Relaxed structures: amorphous SiO2/HfO2 with an oxide layer of 75% Nd and 25% Ta

Each slab has the added oxide between SiO2 below and HfO2 above. Learned potentials melted, quenched and relaxed it. DFT then relaxed only its middle, for up to 12 steps.

A slab (Hf24Nd6O110Si24Ta2), relaxed in r2SCAN:
166
Lattice="10.5 0 0 0 10.5 0 0 0 30" pbc="T T F"
O 2.996 5.014 5.383
O 5.246 6.572 5.724
O 5.366 3.873 5.784
Si 4.455 5.193 6.086
O 0.257 4.085 6.348
O 7.318 8.254 6.319
O 7.016 1.911 6.523
Si 1.819 4.564 6.451
O 10.146 8.079 6.673
Si 5.887 7.631 6.809
O 3.101 0.407 6.905
Si 5.922 2.995 7.044
O 2.465 3.141 6.972
O 1.563 6.036 7.115
O 4.772 8.794 7.062
Si 8.675 8.676 7.157
O 8.685 10.321 7.205
O 2.119 8.527 7.491
Si 8.118 1.306 7.557
Si 0.922 7.451 7.554
Si 3.418 9.474 7.638
Si 3.167 1.871 7.653
O 9.255 2.443 7.668
O 4.248 5.209 7.744
O 4.739 2.2 7.801
Si 10.026 3.853 7.801
O 6.521 4.073 8.135
O 9.201 5.213 8.202
O 6.17 6.789 8.182
O 8.483 7.932 8.582
Si 5.619 5.339 8.655
O 7.323 1.287 8.972
O 0.644 3.569 8.955
O 0.328 7.123 9.047
O 2.486 1.594 9.108
Si 9.276 6.598 9.101
O 3.622 9.763 9.24
Si 2.68 0.26 10.073
O 5.311 5.541 10.196
O 1.186 10.168 10.266
O 8.953 0.019 10.446
Si 7.391 0.502 10.399
Si 0.877 3.353 10.57
O 8.63 6.49 10.574
O 6.214 9.878 10.553
O 0.29 1.913 11.036
Si 10.428 0.33 11.065
O 2.393 3.66 11.1
O 4.468 7.965 11.231
O 3.646 0.179 11.394
O 10.374 4.381 11.357
O 5.013 3.144 11.535
O 7.674 3.967 11.495
Si 5.062 6.47 11.509
Si 4.886 9.553 11.483
O 7.09 1.496 11.637
Si 6.523 2.937 12.059
Si 8.117 6.957 12.054
Si 3.643 3.829 12.174
O 6.516 6.717 12.205
Si 9.053 4.373 12.266
O 4.09 5.453 12.365
O 10.44 10.221 12.534
O 8.52 8.419 12.572
O 8.876 5.835 12.97
O 5.287 9.677 13.049
Si 9.684 9.147 13.498
O 3.36 3.295 13.644
O 9.204 3.405 13.587
O 6.54 3.137 13.685
O 0.162 8.078 14.122
O 1.052 1.577 14.546
O 4.066 7.264 14.499
Si 7.867 3.299 14.637
Ta 4.812 8.885 14.717
O 9.052 10.141 14.654
O 3.022 9.638 14.917
Nd 4.138 4.948 15.232
O 6.693 8.514 15.195
O 8.173 1.916 15.402
O 7.918 4.648 15.467
Nd 0.094 4.698 15.544
O 2.055 5.647 15.506
Ta 10.175 1.091 15.557
Nd 3.139 1.256 15.815
Nd 1.631 7.919 15.796
O 4.975 10.165 16.325
O 4.557 2.924 16.442
Nd 7.605 6.809 16.412
Nd 7.233 10.479 16.388
O 10.026 6.555 16.535
O 5.4 6.316 16.58
O 0.488 10.254 16.568
O 10.37 2.675 16.658
O 8.703 0.672 18.079
O 6.355 8.423 18.103
O 3.448 1.037 18.204
O 6.108 1.129 18.218
O 0.955 4.716 18.212
O 1.019 8.133 18.205
O 6.196 4.597 18.33
O 3.686 4.77 18.282
O 3.728 8.156 18.284
O 8.918 8.156 18.262
O 8.936 4.725 18.368
Hf 4.985 2.964 18.467
Hf 4.984 6.384 18.518
Hf 10.258 6.435 18.633
Hf 4.916 9.9 18.6
Hf 10.318 9.859 18.642
O 0.682 1.22 18.672
Hf 10.325 3.065 18.71
Hf 7.557 1.118 19.805
Hf 7.557 4.629 19.835
Hf 2.391 4.727 19.829
Hf 2.388 8.138 19.846
Hf 7.598 8.234 19.836
Hf 2.292 1.188 19.891
O 6.505 6.489 19.896
O 6.486 2.844 20.017
O 1.26 3.051 20.147
O 1.235 6.431 20.079
O 1.248 9.83 20.103
O 6.409 9.937 20.105
O 8.983 2.825 20.219
O 3.761 2.885 20.182
O 3.759 6.425 20.301
O 9.005 6.469 20.291
O 3.741 9.93 20.28
O 9.012 9.898 20.291
O 7.872 8.164 21.947
O 2.608 1.175 21.962
O 7.859 1.176 21.951
O 2.609 4.654 21.96
O 7.859 4.653 21.952
O 2.621 8.164 21.957
O 5.148 8.163 22.145
O 10.399 8.162 22.148
O 5.137 1.166 22.157
O 10.389 1.166 22.157
O 5.138 4.659 22.156
O 10.389 4.659 22.158
Hf 4.021 2.913 22.448
Hf 9.272 2.912 22.441
Hf 4.033 6.412 22.439
Hf 9.285 6.41 22.434
Hf 4.032 9.914 22.441
Hf 9.285 9.913 22.433
Hf 1.362 1.164 23.548
Hf 6.615 1.165 23.54
Hf 1.364 4.659 23.547
Hf 6.616 4.659 23.54
Hf 1.37 8.161 23.541
Hf 6.622 8.162 23.533
O 2.658 2.915 23.929
O 7.909 2.914 23.92
O 2.667 6.412 23.911
O 7.917 6.411 23.903
O 2.666 9.915 23.913
O 7.917 9.916 23.902
O 0.215 2.912 23.971
O 5.467 2.914 23.969
O 0.225 6.415 23.965
O 5.477 6.417 23.961
O 0.225 9.909 23.964
O 5.478 9.91 23.963

A slab (Hf24Nd6O110Si24Ta2), relaxed in r2SCAN:
166
Lattice="10.5 0 0 0 10.5 0 0 0 30" pbc="T T F"
O 10.183 8.895 5.395
O 0.717 1.18 5.618
O 10.373 3.712 5.744
O 9.416 6.224 5.666
O 7.665 4.291 6.015
O 4.187 0.811 6.112
Si 0.645 10.102 6.09
O 5.076 3.48 6.158
Si 9.2 7.764 6.161
O 7.568 8.087 6.214
O 2.205 9.547 6.245
O 2.51 2.918 6.294
Si 9.216 4.729 6.319
Si 0.905 2.618 6.42
O 4.89 8.663 6.568
Si 3.995 2.358 6.686
O 5.842 6.102 6.725
Si 6.223 4.49 6.763
Si 3.746 9.859 6.786
Si 6.169 7.696 7.023
O 10.27 10.38 7.423
O 9.73 7.758 7.695
O 9.373 4.705 7.95
O 0.59 2.769 8.04
O 4.166 2.169 8.307
O 6.368 3.982 8.291
Si 9.988 9.17 8.437
O 3.679 10.112 8.406
O 6.127 0.39 8.588
O 6.428 7.874 8.647
Si 10.389 3.931 8.962
Si 4.596 0.791 9.069
O 0.977 9.071 9.057
O 8.571 9.499 9.114
O 4.588 5.949 9.216
Si 7.402 0.042 9.615
Si 5.695 4.761 9.568
O 8.132 1.474 9.733
O 1.139 4.673 9.738
Si 5.612 7.115 9.809
O 9.546 3.412 10.234
O 6.641 5.927 10.361
O 4.38 0.546 10.627
O 5.16 3.691 10.647
Si 1.143 8.863 10.697
O 4.97 8.193 10.815
Si 8.65 2.316 11
O 0.732 7.342 11.09
O 6.999 10.037 11.083
O 2.641 9.2 11.194
Si 1.345 4.322 11.332
Si 4.204 9.55 11.286
O 0.184 9.794 11.582
O 1.512 2.785 11.69
O 7.424 3.061 11.753
Si 5.921 3.471 12.061
O 0.048 5.027 12.093
O 2.562 5.152 12.134
O 9.29 1.449 12.193
Si 0.052 6.613 12.366
O 9.038 7.141 12.626
Nd 8.503 9.6 12.725
O 6.08 4.91 12.838
O 4.576 9.956 12.803
O 5.087 2.317 12.865
Nd 0.878 1.137 13.028
Si 4.866 0.865 13.554
Ta 7.368 6.128 13.61
Si 2.253 5.536 13.688
O 1.115 6.807 13.691
O 7.177 8.017 14.014
O 8.694 4.986 14.11
O 3.644 5.945 14.438
O 6.129 0.556 14.49
O 3.457 1.012 14.466
O 10.008 10.216 14.467
O 1.528 4.422 14.591
O 0.39 2.243 15.164
O 6.23 5.974 15.178
Si 4.75 5.361 15.52
O 3.009 8.954 15.452
Hf 9.837 4.051 15.55
O 4.697 3.728 15.682
Si 3.209 10.496 15.795
Nd 6.284 9.03 15.954
O 8.621 2.552 16.099
Hf 9.748 0.681 16.177
Nd 6.473 2.076 16.27
Nd 2.4 3.076 16.346
O 7.864 0.007 16.399
Nd 1.324 7.803 16.403
O 1.938 0.691 16.496
O 8.628 5.288 16.637
O 4.574 0.213 16.678
O 0.703 4.535 17.021
O 4.374 5.976 16.951
O 0.168 9.534 17.293
O 10.374 1.569 18.193
O 2.229 6.903 18.319
O 5.983 9.29 18.303
O 5.955 1.475 18.416
O 3.013 9.421 18.439
O 2.952 4.268 18.527
Hf 8.194 5.561 18.473
O 6.462 6.719 18.518
O 9.957 6.798 18.471
Hf 1.325 0.179 18.604
O 3.047 1.49 18.577
O 6.616 4.125 18.657
Hf 4.835 5.324 18.802
Ta 4.628 0.018 18.855
Hf 0.998 5.281 18.9
O 9.482 4.252 19.258
Hf 10.004 2.491 19.99
Hf 6.325 2.591 20.017
Hf 2.765 7.974 19.977
Hf 6.48 8.119 19.985
O 0.992 9.138 19.971
O 8.188 9.127 19.961
Hf 2.948 2.827 20.078
Hf 9.788 8.001 20.092
O 1.179 3.782 20.271
O 4.704 3.85 20.305
O 4.454 6.607 20.314
O 4.611 9.188 20.343
O 8.147 1.77 20.448
O 1.186 1.263 20.464
O 4.686 1.271 20.507
O 8.148 6.592 20.494
O 1.145 6.598 20.565
O 2.883 7.758 22.15
O 6.388 7.755 22.147
O 2.885 2.508 22.151
O 6.384 2.506 22.152
O 9.89 2.51 22.153
O 9.895 7.76 22.151
O 2.881 5.23 22.348
O 6.384 5.228 22.344
O 9.885 5.231 22.344
O 6.385 10.478 22.345
O 9.887 10.481 22.35
O 2.886 10.481 22.351
Hf 1.136 1.096 22.637
Hf 4.634 1.094 22.636
Hf 8.134 1.093 22.637
Hf 1.134 6.348 22.634
Hf 4.632 6.343 22.63
Hf 8.133 6.343 22.632
Hf 2.881 3.758 23.736
Hf 6.381 3.757 23.736
Hf 9.884 3.76 23.737
Hf 2.885 9.007 23.736
Hf 6.385 9.004 23.734
Hf 9.888 9.009 23.738
O 1.135 2.466 24.11
O 4.633 2.461 24.109
O 8.13 2.462 24.108
O 1.135 7.714 24.11
O 4.636 7.709 24.103
O 8.135 7.711 24.103
O 1.13 4.908 24.163
O 4.633 4.902 24.158
O 8.133 4.904 24.159
O 1.137 10.156 24.166
O 4.637 10.151 24.161
O 8.133 10.153 24.162

A slab (Hf24Nd6O110Si24Ta2), relaxed in r2SCAN:
166
Lattice="10.5 0 0 0 10.5 0 0 0 30" pbc="T T F"
O 1.71 0.561 5.426
O 2.025 3.406 5.554
O 2.77 6.049 5.816
O 9.518 6.581 5.806
O 8.828 3.955 5.865
O 4.935 7.755 5.929
O 2.35 8.626 5.934
O 10.242 9.147 5.9
Si 1.447 2 6.147
O 10.325 1.927 6.27
Si 1.227 9.735 6.27
O 7.623 1.511 6.375
Si 3.375 7.465 6.385
Si 2.111 4.739 6.53
O 7.717 8.217 6.481
Si 8.882 2.516 6.642
Si 9.522 5.212 6.649
Si 9.323 7.994 6.588
Si 6.15 8.318 6.901
O 0.576 4.932 7.029
O 5.924 9.937 6.993
Si 6.875 0.625 7.541
O 2.175 1.933 7.605
O 3.033 4.495 7.826
O 1.116 10.161 7.859
O 8.635 5.38 8.016
O 3.365 7.484 8.01
O 9.944 7.774 8.095
O 8.842 2.826 8.24
O 5.944 7.46 8.281
O 8.086 10.448 8.386
O 5.98 1.523 8.533
Si 1.67 0.915 8.757
Si 8.258 4.146 8.992
Si 4.543 7.228 9.099
O 6.67 3.954 9.215
Si 3.365 4.443 9.386
Si 5.75 2.69 9.609
O 4.216 3.107 9.58
Si 10.266 8.066 9.638
O 2.844 0.32 9.707
O 0.783 1.832 9.774
O 4.227 5.771 9.766
Si 8.291 10.207 10.036
O 9.773 9.553 10.074
O 1.314 8.003 10.175
O 4.535 8.326 10.248
O 2.053 4.179 10.331
O 9.046 4.258 10.377
O 9.504 6.94 10.527
O 7.292 9.112 10.73
Si 1.422 2.8 10.934
O 8.205 1.006 11.011
O 6.041 2.254 11.105
Si 2.817 0.387 11.329
O 2.511 1.911 11.776
Si 1.558 8.332 11.766
Si 4.393 8.636 11.816
Si 9.382 3.924 11.908
O 1.613 9.953 11.937
O 4.162 10.24 11.929
O 0.288 3.14 12.014
Si 7.252 1.837 12.094
Si 9.534 6.819 12.151
O 3.036 7.789 12.259
Si 7.254 8.675 12.328
O 8.2 3.084 12.563
O 8.06 7.277 12.618
O 0.395 7.596 12.604
O 5.703 8.223 12.627
O 9.599 5.305 12.722
O 7.938 9.782 13.217
O 6.461 1.51 13.45
O 4.72 4.066 13.402
Nd 3.582 5.851 14.42
Ta 5.227 2.647 14.453
O 3.817 1.503 14.69
O 0.276 9.683 14.655
Nd 1.647 0.957 14.944
O 3.765 8.156 14.985
O 9.448 7.583 15.115
Hf 8.829 9.622 15.085
O 9.08 1.17 15.477
Nd 7.938 6.122 15.486
O 5.559 6.229 15.575
O 6.958 8.442 15.55
O 1.707 6.082 15.81
O 6.183 3.34 15.881
O 3.494 4.188 16.032
O 1.032 2.828 16.151
Ta 5.161 8.204 16.175
Nd 0.798 8.127 16.411
O 9.332 4.538 16.527
Hf 9.63 2.497 16.764
O 1.955 10.216 16.753
O 5.022 9.931 16.866
Hf 1.803 4.56 17.049
O 9.192 9.32 17.101
Nd 5.265 4.839 17.469
O 4.465 7.256 17.798
O 8.313 3.002 18.22
O 7.465 6.095 18.179
O 0.082 6.322 18.247
O 10.353 1.014 18.328
O 7.032 0.932 18.438
O 3.64 1.31 18.408
O 0.485 3.684 18.647
O 3.15 4.895 18.597
Hf 5.229 0.014 18.743
Hf 2.021 0.058 18.655
Hf 9.123 4.889 18.666
Hf 8.579 10.149 18.738
O 1.125 8.769 18.881
O 6.655 8.988 19.041
O 5.765 3.707 19.461
O 3.639 9.305 19.471
Hf 3.67 7.299 19.698
Hf 7.186 2.435 19.919
Nd 3.653 2.974 19.935
Hf 7.263 7.321 19.87
Hf 0.169 7.415 19.928
Hf 10.379 2.302 19.99
O 8.984 8.63 19.956
O 8.839 0.98 20.438
O 1.717 1.325 20.352
O 8.891 3.657 20.418
O 8.958 6.193 20.404
O 5.4 6.559 20.39
O 5.46 1.192 20.481
O 1.952 6.533 20.467
O 0.142 2.303 22.094
O 3.648 2.3 22.1
O 7.148 2.307 22.105
O 0.147 7.549 22.09
O 3.657 7.548 22.095
O 7.163 7.555 22.099
O 0.152 5.021 22.291
O 3.653 5.021 22.296
O 7.152 5.027 22.302
O 0.15 10.276 22.284
O 3.655 10.273 22.287
O 7.153 10.276 22.294
Hf 1.901 0.888 22.573
Hf 5.403 0.891 22.585
Hf 8.901 0.895 22.579
Hf 1.902 6.134 22.577
Hf 5.403 6.139 22.584
Hf 8.905 6.142 22.581
Hf 3.649 3.55 23.687
Hf 0.148 3.551 23.683
Hf 7.15 3.557 23.692
Hf 0.153 8.803 23.674
Hf 3.654 8.802 23.678
Hf 7.158 8.804 23.684
O 1.893 2.254 24.048
O 1.902 7.506 24.043
O 5.396 2.257 24.061
O 8.901 2.261 24.057
O 1.9 4.697 24.111
O 5.397 4.7 24.116
O 8.902 4.705 24.112
O 5.408 7.507 24.054
O 8.913 7.511 24.056
O 1.904 9.948 24.098
O 5.403 9.948 24.108
O 8.906 9.954 24.105

A slab (Hf24Nd6O110Si24Ta2), relaxed in r2SCAN:
166
Lattice="10.5 0 0 0 10.5 0 0 0 30" pbc="T T F"
O 8.546 9.016 5.371
O 9.991 1.163 5.568
O 8.214 6.169 5.6
O 1.482 3.083 5.996
O 9.409 3.753 6.013
Si 7.879 7.685 6.134
Si 9.007 10.452 6.122
O 6.736 4.058 6.197
O 7.59 0.715 6.339
O 2.165 5.665 6.28
O 6.249 7.796 6.29
Si 10.462 2.546 6.357
Si 8.198 4.75 6.443
O 4.088 3.887 6.617
O 3.49 7.952 6.583
Si 2.477 4.132 6.764
O 5.176 10.099 6.805
Si 4.969 8.501 7.027
Si 5.566 3.624 7.245
Si 2.273 7.023 7.178
O 0.841 7.789 7.227
Si 6.334 0.602 7.357
O 9.816 9.944 7.447
O 5.664 2.043 7.558
O 8.616 7.689 7.572
O 10.492 2.224 7.939
Si 10.016 8.405 7.948
O 8.33 4.993 8.06
O 2.137 4.033 8.349
O 5.89 4.426 8.644
O 4.992 8.235 8.616
O 6.987 0.029 8.722
O 2.608 6.528 8.703
O 8.046 2.534 9.074
Si 9.671 2.132 9.335
Si 7.31 4.896 9.324
Si 2.328 5.163 9.539
O 0.003 8.644 9.451
Si 7.552 1.105 9.782
Si 4.168 8.513 10.02
O 2.542 8.633 10.025
O 9.134 0.737 10.106
O 6.458 6.063 10.109
O 3.703 5.006 10.429
O 0.922 5.264 10.392
O 10.363 2.942 10.526
O 8.566 4.797 10.485
Si 1.116 9.279 10.46
O 4.753 9.931 10.506
O 1.595 0.355 10.653
O 6.437 1.385 10.893
Si 5.055 5.867 10.93
Si 10.092 4.491 11.052
O 4.525 7.382 11.108
Si 5.323 0.423 11.616
O 0.233 9.001 11.783
Si 2.382 0.649 12.09
O 3.999 1.291 12.09
O 5.564 5.181 12.296
O 8.104 8.139 12.472
O 10.128 4.468 12.663
O 6.164 10.165 12.762
O 1.573 1.825 12.855
Si 9.615 8.681 12.87
O 2.531 9.811 12.922
O 7.596 2.855 13.053
Nd 9.717 2.014 13.366
Si 7.353 9.284 13.441
O 8.88 10.133 13.429
Ta 6.693 4.338 13.617
O 10.393 7.83 13.965
Nd 3.254 2.613 14.35
O 5.291 3.83 14.681
O 7.748 5.255 14.809
O 6.905 8.723 14.827
Nd 10.341 5.768 14.914
Nd 1.876 9.283 15.057
O 1.896 4.37 15.178
O 10.053 1.898 15.507
O 2.667 0.867 15.663
O 3.998 8.612 15.95
O 1.392 7.179 16.189
O 7.004 2.688 16.385
O 10.41 9.539 16.48
O 3.63 3.084 16.628
Si 2.592 4.38 16.67
O 9.346 6.696 16.747
O 3.736 5.541 16.82
O 7.89 0.08 16.939
Nd 6.118 8.948 16.889
Nd 6.03 4.589 17.006
Hf 9.925 0.829 17.124
O 5.178 0.679 17.174
Hf 3.157 7.453 17.299
Hf 3.235 1.28 17.553
Ta 6.851 1.496 17.748
O 1.503 4.24 17.822
Hf 0.268 7.973 17.847
O 2.009 9.233 17.916
Si 8.587 6.233 18.119
O 1.219 1.35 18.187
O 8.248 4.658 18.178
O 7.035 6.874 18.155
O 8.671 1.718 18.625
O 4.617 7.492 18.644
O 1.853 6.896 18.814
O 6.226 3.057 18.97
O 3.474 2.832 19.145
O 9.484 7.051 19.164
O 3.558 0.142 19.302
O 10.103 9.825 19.269
O 6.525 10.392 19.283
Hf 1.49 3.419 19.696
Hf 1.576 10.301 19.783
O 10.136 3.762 19.985
Hf 8.273 3.466 20.051
Hf 6.313 6.936 20.183
Hf 8.369 10.32 20.249
O 4.849 5.493 20.267
Hf 3.215 6.876 20.312
Hf 4.697 3.399 20.529
Hf 4.927 10.257 20.645
O 2.312 4.967 20.744
O 1.67 1.577 20.776
O 7.34 5.152 20.764
O 2.156 8.649 20.802
O 7.516 8.575 20.797
O 7.812 1.62 20.903
O 4.907 8.239 20.908
O 5.144 1.626 21.152
O 3.503 3.333 22.429
O 8.753 3.334 22.436
O 3.505 6.831 22.428
O 8.756 6.83 22.435
O 3.504 10.329 22.427
O 8.756 10.331 22.436
O 0.975 3.335 22.624
O 6.228 3.337 22.627
O 0.977 6.835 22.626
O 6.229 6.837 22.629
O 0.976 10.336 22.627
O 6.228 10.338 22.627
Hf 2.09 1.587 22.912
Hf 7.343 1.587 22.919
Hf 2.091 5.085 22.912
Hf 7.343 5.086 22.921
Hf 2.092 8.585 22.913
Hf 7.344 8.587 22.92
Hf 4.756 3.335 24.013
Hf 10.008 3.335 24.018
Hf 4.756 6.835 24.014
Hf 10.008 6.835 24.018
Hf 4.755 10.335 24.013
Hf 10.008 10.335 24.019
O 0.654 1.586 24.44
O 3.461 1.584 24.383
O 5.902 1.586 24.441
O 8.712 1.587 24.392
O 0.656 5.084 24.439
O 3.463 5.087 24.384
O 5.902 5.085 24.441
O 8.713 5.087 24.394
O 0.654 8.586 24.439
O 3.462 8.583 24.385
O 5.902 8.588 24.44
O 8.714 8.583 24.393

A slab (Hf24Nd6O110Si24Ta2), relaxed in r2SCAN:
166
Lattice="10.5 0 0 0 10.5 0 0 0 30" pbc="T T F"
O 1.194 2.421 5.437
O 9.444 0.815 5.797
O 1.853 4.984 5.82
O 3.773 2.955 5.862
O 1.628 7.661 5.915
O 3.962 6.274 6.141
O 5.391 8.342 6.071
O 7.312 9.922 6.096
O 5.031 0.62 6.211
Si 2.246 3.444 6.155
O 1.341 10.381 6.216
Si 0.433 1.247 6.259
O 9.752 8.802 6.386
Si 2.404 6.354 6.51
O 6.418 5.698 6.642
Si 8.786 10.09 6.649
Si 0.856 8.887 6.654
Si 5.823 9.786 6.685
Si 4.861 2.137 6.769
O 6.269 3.005 6.782
Si 5.295 6.881 6.785
Si 6.443 4.4 7.634
O 0.125 1.775 7.762
O 2.088 3.343 7.754
O 2.34 6.485 8.139
O 4.353 1.982 8.321
O 1.108 8.76 8.251
O 5.719 9.681 8.313
O 8.699 10.322 8.264
O 5.27 7.155 8.387
O 5.158 4.375 8.63
Si 0.986 2.712 8.742
O 7.704 4.504 8.665
Si 1.553 7.498 9.153
Si 5.941 8.342 9.242
Si 4.468 3.152 9.421
O 0.121 3.906 9.39
O 7.544 8.378 9.598
Si 8.215 9.929 9.744
O 0.346 6.611 9.82
O 1.601 1.752 9.874
O 3.181 3.875 10.046
Si 7.798 4.397 10.304
O 2.4 8.116 10.345
O 7.094 0.446 10.389
Si 0.204 5.094 10.434
O 5.294 2.468 10.639
O 7.903 2.842 10.714
O 5.236 8.538 10.703
O 9.12 5.208 10.834
O 9.353 9.788 10.832
O 6.495 5.041 11.018
Si 6.681 1.831 11.154
Si 1.594 1.441 11.484
O 1.368 4.869 11.548
Si 2.803 4.03 11.612
O 2.211 10.454 11.672
Si 2.087 8.836 11.796
Nd 9.233 7.603 11.862
O 0.172 1.7 12.096
O 2.612 2.541 12.194
O 4.051 4.779 12.301
Si 4.946 8.247 12.289
Si 5.63 5.226 12.406
O 0.741 8.324 12.443
O 5.563 6.809 12.604
O 6.756 1.65 12.748
O 3.386 8.361 12.652
Nd 8.935 0.623 12.83
O 8.685 6.026 13.243
O 8.169 8.985 13.393
O 5.618 9.123 13.474
O 6.351 4.61 13.682
Si 6.955 8.824 14.46
Hf 8.114 5.522 14.933
O 9.51 0.601 14.996
Nd 6.213 2.723 15.013
O 8.495 3.428 15.009
O 4.005 3.5 15.142
O 7.159 7.398 15.272
O 0.59 2.877 15.531
O 6.639 9.943 15.581
O 9.815 6.106 15.855
Ta 9.474 2.06 16.041
Nd 4.322 9.997 16.123
Hf 2.442 3.123 16.21
O 6.499 4.718 16.339
Nd 4.303 5.827 16.367
O 1.781 5.14 16.493
Si 0.706 6.395 16.545
O 1.556 7.75 16.47
O 4.771 7.985 16.517
O 2.623 1.2 16.603
O 7.553 1.805 16.805
O 10.047 1.544 17.825
Nd 6.92 8.188 17.752
O 3.524 3.829 17.903
O 5.631 10.34 18.13
O 0.448 6.382 18.241
O 3.057 9.732 18.161
O 8.145 10.093 18.242
O 5.755 2.703 18.303
Hf 6.826 4.562 18.349
O 5.596 6.218 18.265
O 0.489 9.69 18.329
Hf 1.663 0.861 18.377
O 3.054 6.461 18.376
O 1.27 2.946 18.519
O 8.251 5.948 18.493
Ta 7.168 1.225 18.637
Hf 1.841 8.162 18.581
Hf 1.898 4.807 18.83
O 8.232 3.221 18.928
O 3.265 1.251 19.678
Hf 9.96 2.677 19.716
Hf 4.386 2.957 19.768
Hf 9.591 6.537 19.835
Hf 4.44 9.935 19.779
Hf 9.539 9.87 19.757
Hf 4.443 6.534 19.883
O 8.499 8.164 19.854
O 8.498 1.125 20.124
O 3.226 8.225 20.128
O 5.728 8.209 20.127
O 0.243 4.637 20.205
O 5.815 4.6 20.228
O 0.544 8.017 20.248
O 0.571 1.002 20.258
O 5.817 1.131 20.276
O 3.199 4.669 20.299
O 4.617 2.869 21.917
O 9.867 2.871 21.915
O 4.616 6.372 21.916
O 9.866 6.372 21.914
O 4.616 9.87 21.914
O 9.866 9.873 21.914
O 1.895 2.863 22.111
O 7.144 2.865 22.112
O 1.894 6.362 22.111
O 7.145 6.363 22.113
O 1.894 9.864 22.111
O 7.144 9.864 22.11
Hf 0.781 1.114 22.4
Hf 6.031 1.113 22.399
Hf 0.782 4.614 22.399
Hf 6.032 4.615 22.401
Hf 0.782 8.114 22.397
Hf 6.032 8.114 22.399
Hf 3.367 2.863 23.501
Hf 8.618 2.864 23.501
Hf 3.367 6.363 23.5
Hf 8.618 6.364 23.499
Hf 3.368 9.862 23.499
Hf 8.617 9.864 23.5
O 2.222 1.113 23.925
O 4.663 1.115 23.872
O 7.472 1.114 23.924
O 9.913 1.119 23.873
O 2.221 4.612 23.926
O 4.662 4.618 23.872
O 7.472 4.614 23.928
O 9.913 4.619 23.87
O 2.222 8.112 23.924
O 4.663 8.118 23.872
O 7.473 8.114 23.925
O 9.913 8.119 23.87
